Relaxed point defects in HfSi5N8 (Cmc21)

Each is one defect in a periodic cell, named by the atoms that it adds and removes. Nearby atoms may have rearranged, and its site needn't be the most stable one. Unless it was free, the lattice is the bulk crystal's, which may come from another functional.

One N vacancy (Hf8N63Si40, charge -3), loosely relaxed in r2SCAN:
111
Lattice="5.922 0 7.7571 5.922 0 -7.7571 1.4805 13.5851 0" pbc="T T T"
Hf 5.816 0.349 -6.099
N 7.402 7.844 -5.755
N 5.921 12.242 -5.658
Si 7.402 6.103 -5.642
N 5.922 5.616 -4.821
N 4.432 10.311 -4.308
N 7.41 10.311 -4.307
Si 5.921 11.267 -4.266
Si 8.885 11.289 -4.252
N 5.931 1.444 -4.194
Si 4.436 8.621 -4.174
Si 7.405 8.622 -4.172
Si 4.441 2.002 -3.517
Si 7.388 2.024 -3.484
N 4.441 3.768 -3.352
N 7.399 3.779 -3.343
Si 5.916 4.705 -3.324
Si 8.879 4.717 -3.314
N 5.92 8.172 -3.337
N 8.886 8.172 -3.332
N 5.921 12.27 -2.923
N 8.909 12.296 -2.915
Hf 4.424 13.253 -1.98
Hf 7.417 13.253 -1.979
N 4.441 1.316 -1.897
N 7.387 1.333 -1.9
N 2.965 5.746 -1.896
N 5.918 5.745 -1.897
N 8.878 5.746 -1.888
Hf 10.391 13.295 -1.876
N 10.361 1.381 -1.828
Si 2.96 7.482 -1.756
Si 5.921 7.48 -1.759
Si 8.882 7.48 -1.752
N 4.443 7.974 -0.928
N 7.397 7.976 -0.928
N 10.36 7.975 -0.925
Si 4.441 2.303 -0.48
Si 1.479 2.352 -0.518
Si 7.403 2.35 -0.518
N 2.976 3.288 -0.521
N 5.906 3.287 -0.52
N 8.879 3.275 -0.489
Si 10.365 2.203 -0.254
Si 8.885 4.95 -0.309
Si 2.965 4.969 -0.314
Si 5.918 4.968 -0.314
Si 11.841 4.951 -0.31
N 1.511 12.073 -0.167
N 4.443 12.13 -0.171
N 7.399 12.129 -0.171
N 10.33 12.072 -0.168
N 1.486 5.418 0.532
N 4.442 5.417 0.538
N 7.396 5.418 0.533
N 10.363 5.413 0.533
Si 2.975 11.528 0.54
Si 8.866 11.526 0.54
Si 5.921 11.562 0.534
Si 11.842 11.562 0.522
Si 1.478 8.869 0.58
Si 4.446 8.863 0.582
Si 7.394 8.862 0.582
Si 10.364 8.868 0.581
N 2.97 9.788 0.59
N 5.92 9.811 0.585
N 8.871 9.787 0.59
N 11.843 9.803 0.574
N 1.492 1.277 0.747
N 7.391 1.274 0.746
N 4.44 1.239 0.819
Hf 8.982 0.346 1.665
Hf 2.893 0.341 1.841
Hf 5.987 0.341 1.842
N 4.446 7.844 2.007
N 7.396 7.844 2.005
N 10.362 7.842 2.002
Si 4.442 6.103 2.123
Si 7.4 6.102 2.118
Si 10.363 6.1 2.114
N 2.954 12.273 2.103
N 5.921 12.301 2.108
N 8.887 12.272 2.103
N 2.959 5.62 2.942
N 5.923 5.618 2.943
N 8.882 5.617 2.937
N 4.448 10.323 3.441
N 7.393 10.322 3.441
Si 5.921 11.301 3.514
Si 8.878 11.288 3.506
N 8.872 1.445 3.565
N 2.972 1.491 3.6
N 5.909 1.492 3.601
Si 4.443 8.63 3.588
Si 7.397 8.629 3.586
Si 7.414 2.025 4.274
Si 4.44 2.059 4.341
N 4.44 3.801 4.417
N 7.404 3.78 4.415
Si 5.924 4.718 4.445
Si 8.888 4.707 4.435
N 5.921 8.177 4.428
N 8.878 8.173 4.423
N 8.855 12.296 4.843
N 5.921 12.31 4.853
N 7.417 1.334 5.857
N 5.925 5.748 5.869
Hf 7.373 13.297 5.883
Si 5.921 7.483 6.006
N 7.404 7.976 6.831
N 5.926 3.278 7.265

One N vacancy (Hf8N63Si40, charge +1), loosely relaxed in r2SCAN:
111
Lattice="5.922 0 7.7571 5.922 0 -7.7571 1.4805 13.5851 0" pbc="T T T"
Hf 5.943 0.28 -5.901
N 7.402 7.85 -5.768
N 5.921 12.309 -5.722
Si 7.402 6.102 -5.637
N 5.922 5.617 -4.81
N 7.397 10.322 -4.369
Si 5.921 11.26 -4.313
Si 8.877 11.25 -4.299
N 5.915 1.444 -4.172
Si 4.443 8.614 -4.186
Si 7.4 8.61 -4.184
Si 4.441 2.042 -3.434
Si 7.396 2.046 -3.427
N 4.441 3.766 -3.324
N 7.401 3.767 -3.323
Si 5.921 4.728 -3.313
Si 8.884 4.722 -3.312
N 5.92 8.192 -3.337
N 8.879 8.186 -3.334
N 5.921 12.328 -3.007
N 8.869 12.303 -2.983
Hf 4.445 13.241 -2.002
Hf 7.396 13.241 -2.002
Hf 10.361 13.248 -2.036
N 4.441 1.302 -1.857
N 2.961 5.744 -1.89
N 5.92 5.744 -1.889
N 8.881 5.726 -1.879
N 7.378 1.3 -1.849
N 10.362 1.275 -1.765
Si 2.961 7.489 -1.76
Si 5.92 7.489 -1.757
Si 8.88 7.475 -1.754
N 4.44 7.983 -0.932
N 7.401 7.978 -0.931
N 10.362 7.971 -0.932
Si 1.483 2.326 -0.452
Si 4.44 2.341 -0.47
Si 7.398 2.329 -0.454
N 2.956 3.271 -0.482
N 5.924 3.272 -0.482
N 8.893 3.239 -0.411
N 11.834 3.239 -0.411
Si 10.363 2.24 -0.307
Si 2.958 4.981 -0.305
Si 5.924 4.981 -0.304
Si 8.889 4.959 -0.29
Si 11.836 4.959 -0.29
N 4.441 12.173 -0.19
N 7.401 12.174 -0.191
N 10.364 12.197 -0.201
N 1.479 5.399 0.542
N 4.441 5.403 0.539
N 7.403 5.4 0.543
N 10.363 5.4 0.549
N 11.843 9.827 0.549
Si 5.921 11.549 0.493
Si 11.842 11.544 0.456
Si 2.958 11.552 0.476
Si 8.884 11.552 0.476
Si 1.479 8.864 0.564
Si 4.441 8.868 0.568
Si 7.402 8.867 0.567
Si 10.362 8.863 0.563
N 2.956 9.832 0.561
N 5.921 9.827 0.565
N 8.885 9.832 0.559
N 1.434 1.244 0.855
N 7.446 1.245 0.852
N 4.441 1.279 0.854
Hf 2.97 0.362 1.846
Hf 5.914 0.361 1.847
Hf 8.856 0.279 1.859
N 4.438 7.85 1.991
N 7.402 7.851 1.99
N 10.364 7.852 1.989
Si 4.441 6.104 2.12
Si 7.401 6.104 2.12
Si 10.363 6.107 2.122
N 2.934 12.316 2.072
N 5.92 12.315 2.07
N 8.907 12.316 2.071
N 2.962 5.614 2.948
N 5.919 5.614 2.948
N 8.882 5.618 2.947
N 4.437 10.322 3.391
N 7.404 10.324 3.389
N 10.367 10.324 3.386
Si 5.92 11.257 3.447
Si 8.886 11.252 3.458
N 8.89 1.445 3.586
Si 4.439 8.611 3.576
Si 7.402 8.613 3.574
N 2.969 1.415 3.677
N 5.911 1.415 3.676
Si 7.407 2.045 4.329
Si 4.441 2.041 4.397
N 4.441 3.763 4.447
N 7.402 3.766 4.434
Si 5.92 4.722 4.446
Si 8.882 4.728 4.444
N 5.921 8.187 4.422
N 8.884 8.197 4.419
N 5.921 12.299 4.775
N 8.895 12.302 4.775
Hf 7.404 13.249 5.721
N 7.425 1.3 5.908
N 5.922 5.726 5.878
Si 5.922 7.475 6.002
N 7.403 7.976 6.824
N 7.399 12.195 7.556

One N vacancy (Hf8N63Si40, charge -1, atomic moments summing to 1.4 μB), loosely relaxed in r2SCAN:
111
Lattice="5.922 0 7.7571 5.922 0 -7.7571 1.4805 13.5851 0" pbc="T T T"
Hf 5.824 0.354 -5.971
N 7.404 7.844 -5.765
N 5.921 12.234 -5.699
Si 7.403 6.099 -5.641
N 5.922 5.613 -4.815
N 4.436 10.31 -4.337
N 7.406 10.309 -4.335
Si 5.921 11.251 -4.3
Si 8.875 11.272 -4.303
Si 4.438 8.612 -4.18
Si 7.404 8.61 -4.179
N 5.933 1.444 -4.136
Si 4.441 2.022 -3.459
Si 7.398 2.036 -3.429
N 4.441 3.766 -3.333
N 7.403 3.772 -3.324
Si 5.919 4.715 -3.315
Si 8.883 4.718 -3.31
N 5.92 8.177 -3.339
N 8.885 8.176 -3.336
N 5.921 12.3 -2.978
N 8.884 12.302 -2.97
Hf 4.441 13.25 -2.008
Hf 7.4 13.25 -2.008
Hf 10.362 13.255 -2.001
N 4.441 1.301 -1.856
N 7.391 1.306 -1.85
N 2.964 5.742 -1.892
N 5.92 5.743 -1.891
N 8.88 5.736 -1.884
N 10.362 1.296 -1.772
Si 2.961 7.482 -1.759
Si 5.921 7.484 -1.758
Si 8.881 7.477 -1.755
N 4.441 7.98 -0.932
N 7.4 7.979 -0.932
N 10.36 7.972 -0.932
Si 1.477 2.336 -0.463
Si 4.441 2.316 -0.453
Si 7.405 2.336 -0.462
N 2.965 3.275 -0.495
N 5.917 3.275 -0.495
N 8.889 3.26 -0.457
N 11.835 3.261 -0.459
Si 10.363 2.226 -0.264
Si 2.961 4.971 -0.309
Si 5.921 4.971 -0.308
Si 8.888 4.955 -0.301
Si 11.838 4.956 -0.303
N 10.364 12.148 -0.212
N 4.437 12.156 -0.201
N 7.405 12.155 -0.201
N 1.481 5.406 0.536
N 4.441 5.409 0.539
N 7.4 5.409 0.538
N 10.363 5.407 0.54
N 11.843 9.804 0.549
Si 11.843 11.536 0.483
Si 2.955 11.558 0.497
Si 5.921 11.565 0.495
Si 8.886 11.558 0.497
Si 1.481 8.864 0.568
Si 4.441 8.875 0.569
Si 7.401 8.874 0.569
Si 10.361 8.864 0.568
N 2.958 9.821 0.567
N 5.921 9.827 0.565
N 8.884 9.821 0.567
N 1.457 1.273 0.828
N 7.424 1.271 0.828
N 4.44 1.262 0.863
Hf 8.979 0.353 1.786
Hf 2.915 0.359 1.857
Hf 5.965 0.359 1.857
N 10.361 7.845 1.993
N 4.441 7.852 1.993
N 7.4 7.851 1.993
Si 4.44 6.106 2.12
Si 7.401 6.105 2.118
Si 10.363 6.101 2.118
N 2.937 12.304 2.073
N 5.92 12.309 2.07
N 8.904 12.304 2.073
N 2.961 5.613 2.945
N 5.92 5.617 2.946
N 8.881 5.615 2.943
N 4.439 10.325 3.405
N 7.401 10.325 3.405
Si 5.92 11.277 3.452
Si 8.888 11.272 3.454
N 8.871 1.445 3.622
Si 4.44 8.622 3.577
Si 7.401 8.623 3.576
N 2.974 1.438 3.673
N 5.908 1.437 3.673
Si 7.406 2.036 4.329
Si 4.441 2.041 4.396
N 4.441 3.773 4.44
N 7.4 3.773 4.433
Si 5.92 4.719 4.446
Si 8.885 4.715 4.441
N 5.921 8.188 4.423
N 8.879 8.181 4.419
N 5.921 12.311 4.784
N 8.881 12.302 4.787
Hf 7.402 13.256 5.756
N 7.412 1.306 5.907
N 5.922 5.739 5.871
Si 5.921 7.481 6.001
N 7.405 7.973 6.824
N 7.399 12.148 7.545

One Hf vacancy (Hf7N64Si40, charge -4), loosely relaxed in r2SCAN:
111
Lattice="5.922 0 7.7571 5.922 0 -7.7571 1.4805 13.5851 0" pbc="T T T"
N 7.402 7.834 -5.754
N 5.87 12.166 -5.738
Si 7.402 6.097 -5.634
N 5.922 5.609 -4.806
N 4.424 10.301 -4.286
N 7.402 10.299 -4.3
Si 5.92 11.274 -4.342
Si 8.886 11.274 -4.341
Si 4.436 8.618 -4.166
Si 7.402 8.614 -4.172
N 8.859 1.486 -4.09
N 5.923 1.41 -3.925
Si 4.471 2.029 -3.378
Si 7.375 2.029 -3.378
N 4.443 3.789 -3.3
N 7.404 3.788 -3.3
Si 5.923 4.705 -3.301
Si 8.88 4.714 -3.303
N 5.92 8.149 -3.332
N 8.888 8.161 -3.338
N 5.886 12.318 -3.014
N 8.921 12.318 -3.013
Hf 7.4 13.317 -2.164
Hf 4.438 13.266 -2.001
Hf 10.375 13.265 -2.001
N 10.385 1.326 -1.878
N 2.962 5.748 -1.882
N 5.926 5.727 -1.867
N 8.885 5.751 -1.883
N 4.39 1.304 -1.769
N 7.457 1.301 -1.77
Si 2.96 7.481 -1.751
Si 8.885 7.484 -1.755
Si 5.924 7.466 -1.747
N 4.447 7.963 -0.928
N 7.404 7.972 -0.929
N 10.361 7.976 -0.932
Si 1.462 2.313 -0.456
Si 10.384 2.315 -0.456
N 2.965 3.288 -0.497
N 8.881 3.29 -0.497
Si 4.412 2.283 -0.36
Si 7.435 2.283 -0.362
N 5.924 3.239 -0.416
Si 5.924 4.933 -0.288
Si 2.963 4.96 -0.305
Si 8.884 4.963 -0.305
Si 11.845 4.973 -0.318
N 4.43 12.09 -0.275
N 10.376 12.091 -0.276
N 7.404 12.159 -0.278
N 1.48 5.418 0.538
N 4.443 5.408 0.547
N 7.404 5.412 0.547
N 10.367 5.422 0.538
Si 2.939 11.535 0.472
Si 11.867 11.536 0.473
Si 5.923 11.585 0.458
Si 8.885 11.585 0.46
Si 1.481 8.862 0.572
Si 4.446 8.873 0.574
Si 7.403 8.886 0.571
Si 10.361 8.875 0.577
N 2.966 9.767 0.562
N 5.925 9.816 0.557
N 8.881 9.816 0.558
N 11.842 9.769 0.565
N 1.457 1.306 0.812
N 10.389 1.309 0.814
N 4.393 1.245 0.949
N 7.452 1.245 0.948
Hf 5.923 0.346 1.879
Hf 2.684 0.364 1.867
Hf 9.162 0.364 1.867
N 4.452 7.842 2.002
N 10.355 7.842 2.004
N 7.406 7.853 1.998
N 3.012 12.166 2.019
N 5.926 12.269 2.035
N 8.882 12.268 2.037
Si 4.443 6.103 2.125
Si 7.406 6.11 2.125
Si 10.366 6.103 2.124
N 2.96 5.613 2.947
N 5.925 5.618 2.947
N 8.887 5.616 2.949
N 7.405 10.322 3.437
Si 5.923 11.299 3.439
Si 8.886 11.299 3.441
N 4.461 10.305 3.465
N 5.923 1.527 3.601
Si 4.45 8.624 3.585
Si 7.405 8.633 3.583
N 8.909 1.486 3.667
Si 4.433 2.044 4.312
Si 7.413 2.044 4.312
N 4.44 3.794 4.429
N 7.407 3.794 4.43
N 5.93 8.17 4.42
N 8.877 8.163 4.425
Si 5.924 4.718 4.453
Si 8.889 4.714 4.454
N 5.946 12.366 4.743
N 8.862 12.367 4.745
Hf 7.401 13.257 5.826
N 7.383 1.325 5.878
N 5.92 5.762 5.865
Si 5.923 7.492 6.001
N 7.403 7.965 6.826
N 5.923 3.312 7.192
N 7.403 11.947 7.412

One Hf vacancy (Hf7N64Si40, charge -3, atomic moments summing to 0.7 μB), loosely relaxed in r2SCAN:
111
Lattice="5.922 0 7.7571 5.922 0 -7.7571 1.4805 13.5851 0" pbc="T T T"
N 7.402 7.833 -5.759
N 5.89 12.189 -5.744
Si 7.401 6.097 -5.634
N 5.922 5.605 -4.806
Si 5.927 11.267 -4.35
Si 8.879 11.268 -4.352
N 4.432 10.302 -4.321
N 7.402 10.297 -4.317
Si 4.438 8.615 -4.174
Si 7.402 8.609 -4.176
N 8.861 1.449 -4.065
N 5.923 1.391 -3.911
Si 4.473 2.024 -3.364
Si 7.372 2.023 -3.364
N 4.44 3.777 -3.299
N 7.405 3.777 -3.299
Si 5.923 4.701 -3.303
Si 8.881 4.709 -3.307
N 5.92 8.151 -3.335
N 8.889 8.161 -3.342
N 5.892 12.307 -3.021
N 8.915 12.307 -3.021
Hf 7.402 13.314 -2.17
Hf 4.441 13.252 -2.018
Hf 10.369 13.251 -2.019
N 2.96 5.74 -1.884
N 5.926 5.721 -1.869
N 8.886 5.742 -1.883
N 4.389 1.295 -1.758
N 7.458 1.293 -1.758
N 10.386 1.308 -1.844
Si 2.961 7.479 -1.756
Si 5.924 7.463 -1.751
Si 8.886 7.481 -1.758
N 4.447 7.961 -0.931
N 7.405 7.971 -0.932
N 10.36 7.978 -0.936
Si 1.442 2.344 -0.461
Si 10.404 2.343 -0.46
N 2.954 3.277 -0.475
N 8.893 3.279 -0.474
Si 4.411 2.283 -0.358
Si 7.437 2.283 -0.359
N 5.924 3.231 -0.404
Si 5.924 4.933 -0.288
Si 2.96 4.963 -0.303
Si 8.887 4.965 -0.301
Si 11.845 4.999 -0.326
N 4.424 12.117 -0.265
N 10.383 12.118 -0.266
N 7.404 12.188 -0.261
N 1.478 5.419 0.536
N 4.441 5.4 0.545
N 7.405 5.405 0.546
N 10.369 5.424 0.536
N 5.925 9.828 0.549
Si 2.938 11.533 0.462
Si 11.87 11.534 0.462
Si 5.92 11.594 0.457
Si 8.888 11.595 0.459
Si 1.481 8.859 0.567
Si 4.447 8.873 0.567
Si 7.404 8.891 0.563
Si 10.361 8.877 0.571
N 2.966 9.775 0.557
N 8.882 9.83 0.552
N 11.843 9.777 0.559
N 1.372 1.395 0.893
N 10.475 1.395 0.894
N 4.347 1.25 0.958
N 7.498 1.25 0.957
Hf 2.674 0.345 1.895
Hf 5.923 0.349 1.859
Hf 9.174 0.346 1.895
N 4.452 7.84 1.992
N 10.356 7.843 1.997
N 7.406 7.854 1.989
N 2.993 12.19 2.012
N 5.915 12.292 2.038
N 8.894 12.293 2.04
Si 4.442 6.101 2.122
Si 7.406 6.11 2.122
Si 10.367 6.103 2.123
N 2.96 5.607 2.945
N 5.925 5.614 2.944
N 8.886 5.613 2.947
N 4.453 10.306 3.429
N 7.406 10.324 3.406
Si 5.919 11.288 3.423
Si 8.89 11.288 3.425
N 5.923 1.485 3.626
Si 4.447 8.621 3.574
Si 7.405 8.633 3.573
N 8.906 1.45 3.692
Si 4.435 2.029 4.334
Si 7.411 2.029 4.334
N 4.44 3.777 4.429
N 7.406 3.778 4.429
Si 5.924 4.713 4.448
Si 8.887 4.71 4.449
N 5.929 8.184 4.413
N 8.877 8.169 4.421
N 5.936 12.343 4.736
N 8.872 12.345 4.738
Hf 7.402 13.224 5.786
N 7.382 1.308 5.913
N 5.92 5.769 5.851
Si 5.922 7.501 5.992
N 7.403 7.966 6.821
N 5.923 3.336 7.162
N 7.404 11.966 7.41

One Si vacancy (Hf8N64Si39, charge -4), loosely relaxed in r2SCAN:
111
Lattice="5.922 0 7.7571 5.922 0 -7.7571 1.4805 13.5851 0" pbc="T T T"
Hf 5.927 0.338 -5.845
N 7.415 7.843 -5.79
Si 7.402 6.097 -5.655
N 5.923 12.262 -5.73
N 5.94 5.627 -4.835
N 7.409 10.294 -4.401
Si 5.923 11.245 -4.352
Si 8.894 11.258 -4.321
Si 4.438 8.61 -4.206
Si 7.404 8.61 -4.209
N 6.195 1.082 -4.059
N 8.934 1.459 -4.017
Si 7.41 2.004 -3.38
N 5.923 8.179 -3.359
N 8.89 8.179 -3.362
N 4.441 3.842 -3.308
N 7.395 3.758 -3.339
Si 5.856 4.668 -3.331
Si 8.864 4.705 -3.321
N 5.923 12.267 -3.05
N 8.946 12.186 -2.939
Hf 4.485 13.423 -2.231
Hf 7.362 13.422 -2.231
Hf 10.34 13.222 -2.01
N 2.925 5.753 -1.894
N 5.96 5.751 -1.894
N 8.882 5.75 -1.9
N 7.464 1.314 -1.774
Si 2.958 7.474 -1.775
Si 5.927 7.471 -1.776
Si 8.882 7.488 -1.775
N 10.363 1.3 -1.749
N 4.443 1.051 -1.5
N 4.444 7.985 -0.958
N 7.406 7.999 -0.957
N 10.363 7.985 -0.953
N 2.962 3.266 -0.452
N 5.923 3.266 -0.45
N 8.882 3.288 -0.452
N 11.846 3.287 -0.452
Si 1.484 2.321 -0.4
Si 4.442 2.276 -0.373
Si 7.401 2.321 -0.4
Si 10.364 2.323 -0.37
Si 2.964 4.96 -0.336
Si 5.922 4.961 -0.335
Si 8.88 4.978 -0.313
Si 11.847 4.975 -0.312
N 4.427 12.183 -0.281
N 7.419 12.18 -0.281
N 10.37 12.125 -0.228
Si 2.993 11.582 0.441
Si 5.922 11.64 0.394
Si 8.853 11.582 0.443
N 1.487 5.421 0.519
N 4.442 5.414 0.517
N 7.398 5.425 0.52
N 10.364 5.429 0.519
Si 4.451 8.897 0.54
Si 7.395 8.903 0.544
N 2.966 9.823 0.536
N 8.884 9.824 0.541
N 11.844 9.808 0.547
N 5.921 9.855 0.526
Si 11.844 11.549 0.462
Si 1.489 8.881 0.551
Si 10.357 8.875 0.558
N 1.493 1.307 0.931
N 7.39 1.307 0.932
N 10.364 1.356 0.981
N 4.441 1.437 1.117
Hf 8.88 0.338 1.911
Hf 2.951 0.401 1.953
Hf 5.931 0.402 1.954
N 4.448 7.846 1.963
N 10.362 7.838 1.973
N 7.389 7.856 1.964
N 2.975 12.268 2.044
N 5.922 12.315 2.022
N 8.87 12.27 2.045
Si 4.443 6.098 2.097
Si 7.404 6.108 2.101
Si 10.364 6.085 2.12
N 2.966 5.613 2.931
N 5.92 5.615 2.931
N 8.866 5.633 2.923
N 4.46 10.303 3.353
N 7.386 10.306 3.355
N 10.359 10.295 3.355
Si 5.923 11.286 3.401
Si 8.874 11.259 3.438
Si 4.449 8.617 3.544
Si 7.398 8.62 3.547
N 8.611 1.083 3.697
N 5.872 1.459 3.74
Si 7.396 2.005 4.377
Si 4.442 2.053 4.445
N 7.412 3.759 4.418
Si 5.943 4.705 4.435
Si 8.95 4.67 4.425
N 5.922 8.173 4.4
N 8.878 8.187 4.402
N 4.443 3.794 4.465
N 5.923 12.331 4.727
N 8.822 12.188 4.819
Hf 7.427 13.223 5.747
N 5.924 5.747 5.858
N 7.343 1.314 5.983
Si 5.924 7.483 5.984
N 7.399 7.994 6.804
N 7.397 12.123 7.528

One Si vacancy (Hf8N64Si39, charge -3, atomic moments summing to 0.7 μB), loosely relaxed in r2SCAN:
111
Lattice="5.922 0 7.7571 5.922 0 -7.7571 1.4805 13.5851 0" pbc="T T T"
Hf 5.921 0.343 -5.847
N 7.414 7.845 -5.791
Si 7.399 6.099 -5.652
N 5.923 12.271 -5.722
N 5.936 5.623 -4.833
N 7.411 10.295 -4.4
Si 5.923 11.234 -4.357
Si 8.897 11.248 -4.322
Si 4.438 8.606 -4.209
Si 7.406 8.606 -4.21
N 6.159 1.078 -4.022
Si 7.406 2.003 -3.374
N 5.923 8.183 -3.362
N 8.89 8.179 -3.363
N 4.441 3.83 -3.292
N 7.394 3.751 -3.336
Si 5.856 4.668 -3.33
Si 8.866 4.704 -3.324
N 5.923 12.258 -3.046
N 8.952 12.178 -2.934
Hf 4.445 13.364 -2.26
Hf 7.401 13.363 -2.259
Hf 10.353 13.221 -1.998
N 8.883 5.747 -1.903
N 2.925 5.758 -1.899
N 5.96 5.756 -1.898
N 7.457 1.304 -1.768
N 10.364 1.294 -1.754
Si 2.958 7.48 -1.78
Si 5.927 7.479 -1.78
Si 8.882 7.486 -1.778
N 4.443 1.092 -1.474
N 4.444 7.99 -0.96
N 7.406 8.002 -0.959
N 10.363 7.985 -0.956
N 8.884 3.286 -0.455
N 11.845 3.285 -0.454
Si 1.478 2.323 -0.396
Si 7.407 2.324 -0.396
Si 10.364 2.328 -0.376
Si 4.443 2.367 -0.363
N 2.952 3.285 -0.45
N 5.933 3.286 -0.449
Si 2.955 4.987 -0.336
Si 5.931 4.987 -0.335
Si 8.883 4.981 -0.314
Si 11.845 4.979 -0.314
N 4.43 12.208 -0.273
N 7.415 12.205 -0.273
N 10.369 12.137 -0.215
Si 2.995 11.584 0.447
Si 5.922 11.634 0.397
Si 8.851 11.584 0.448
N 1.481 5.427 0.52
N 4.442 5.417 0.514
N 7.404 5.431 0.52
N 10.364 5.427 0.519
Si 1.49 8.881 0.549
Si 4.452 8.896 0.538
Si 7.394 8.902 0.542
N 2.967 9.831 0.537
N 8.882 9.832 0.54
N 11.843 9.811 0.547
N 5.921 9.86 0.523
Si 11.844 11.548 0.47
Si 10.356 8.875 0.553
N 1.49 1.317 0.947
N 7.393 1.318 0.947
N 4.441 1.389 1.028
N 10.364 1.359 0.982
Hf 8.884 0.344 1.91
Hf 2.945 0.375 1.937
Hf 5.938 0.376 1.937
N 4.447 7.848 1.96
N 10.361 7.84 1.969
N 7.391 7.858 1.962
N 5.922 12.313 2.024
Si 4.443 6.1 2.097
Si 7.407 6.109 2.104
Si 10.364 6.086 2.119
N 2.975 12.277 2.052
N 8.87 12.278 2.053
N 2.965 5.61 2.928
N 5.921 5.612 2.928
N 8.869 5.628 2.925
N 4.46 10.302 3.352
N 7.385 10.306 3.353
N 10.357 10.296 3.356
Si 8.87 11.248 3.436
Si 5.922 11.28 3.405
Si 4.449 8.613 3.543
Si 7.397 8.616 3.545
N 8.649 1.079 3.735
N 3.006 1.446 3.725
N 5.88 1.446 3.725
Si 4.443 2.043 4.432
Si 7.401 2.003 4.383
N 7.413 3.751 4.421
Si 5.942 4.704 4.432
Si 8.95 4.67 4.426
N 5.922 8.173 4.397
N 8.877 8.19 4.398
N 4.443 3.782 4.457
N 5.923 12.318 4.739
N 8.816 12.179 4.823
Hf 7.415 13.221 5.76
N 5.923 5.744 5.856
N 7.35 1.304 5.989
Si 5.924 7.482 5.981
N 7.4 7.997 6.8
N 7.398 12.135 7.542

One interstitial N atom (Hf8N65Si40, charge +1), loosely relaxed in r2SCAN:
113
Lattice="5.922 0 7.7571 5.922 0 -7.7571 1.4805 13.5851 0" pbc="T T T"
Hf 5.921 0.318 -6.07
N 7.408 7.835 -5.715
N 5.929 12.268 -5.705
Si 7.403 6.092 -5.598
N 5.914 5.621 -4.781
N 5.921 1.504 -4.294
N 4.441 10.324 -4.313
N 7.414 10.328 -4.281
Si 8.899 11.231 -4.336
Si 5.926 11.256 -4.298
Si 4.44 8.607 -4.142
Si 7.406 8.604 -4.135
Si 7.416 2.165 -3.608
Si 4.456 2.054 -3.503
N 10.368 13.042 -3.496
N 4.442 3.772 -3.302
N 7.381 3.851 -3.271
Si 5.906 4.757 -3.274
Si 8.883 4.764 -3.279
N 5.922 8.191 -3.295
N 8.889 8.193 -3.295
N 5.957 12.349 -3.006
N 9.127 12.358 -2.993
Hf 7.449 13.264 -2.059
N 7.405 1.399 -2.032
N 10.36 1.4 -2.032
Hf 4.44 13.24 -1.992
N 4.476 1.286 -1.916
N 2.96 5.731 -1.855
N 5.902 5.748 -1.841
N 8.883 5.76 -1.845
Si 2.961 7.473 -1.721
Si 5.916 7.487 -1.716
Si 8.884 7.495 -1.715
Hf 8.884 0.007 -1.463
N 4.436 7.97 -0.895
N 7.397 7.969 -0.895
N 10.365 7.974 -0.889
Si 7.387 2.351 -0.567
Si 10.378 2.352 -0.566
Si 1.492 2.294 -0.487
Si 4.428 2.295 -0.488
N 2.959 3.243 -0.506
N 8.883 3.267 -0.472
N 5.911 3.247 -0.447
N 11.855 3.248 -0.445
Si 2.959 4.951 -0.278
Si 5.915 4.966 -0.269
Si 8.882 4.981 -0.276
Si 11.85 4.967 -0.265
N 4.442 12.075 -0.256
N 7.417 12.102 -0.269
N 10.363 11.99 -0.164
Si 2.958 11.51 0.45
Si 5.926 11.51 0.449
N 7.482 1.002 0.504
N 10.284 1.004 0.505
Si 8.871 11.467 0.487
Si 11.854 11.466 0.486
N 1.486 5.375 0.583
N 4.435 5.368 0.578
N 7.399 5.387 0.575
N 10.365 5.385 0.576
Si 1.491 8.828 0.613
Si 4.439 8.848 0.606
Si 7.392 8.83 0.613
Si 10.363 8.837 0.618
N 2.957 9.795 0.607
N 5.923 9.794 0.604
N 8.867 9.766 0.627
N 11.859 9.765 0.627
N 1.515 1.156 0.759
N 4.407 1.157 0.758
Hf 5.922 0.319 1.688
Hf 8.883 0.23 1.832
Hf 2.962 0.313 1.956
N 4.443 7.827 2.021
N 7.397 7.836 2.042
N 10.359 7.834 2.039
N 2.922 12.277 2.039
N 5.962 12.277 2.038
N 8.874 12.269 2.053
Si 4.443 6.086 2.151
Si 7.404 6.094 2.155
Si 10.36 6.094 2.155
N 2.963 5.624 2.975
N 5.929 5.618 2.975
N 8.882 5.605 2.976
N 2.96 1.882 3.309
N 4.442 10.295 3.375
Si 5.907 11.229 3.42
N 5.923 1.506 3.462
N 8.882 1.472 3.531
N 7.39 10.325 3.477
Si 8.877 11.256 3.459
Si 4.442 8.588 3.601
Si 7.398 8.602 3.623
Si 4.428 2.165 4.148
Si 7.387 2.054 4.255
N 4.463 3.85 4.488
N 7.401 3.772 4.457
Si 8.882 4.719 4.475
Si 5.937 4.757 4.485
N 5.916 8.186 4.464
N 8.882 8.186 4.461
N 8.844 12.348 4.752
N 5.678 12.359 4.762
Hf 7.354 13.264 5.703
N 7.366 1.286 5.841
N 5.939 5.748 5.919
Si 5.923 7.487 6.046
N 7.408 7.963 6.865
N 7.388 12.101 7.491
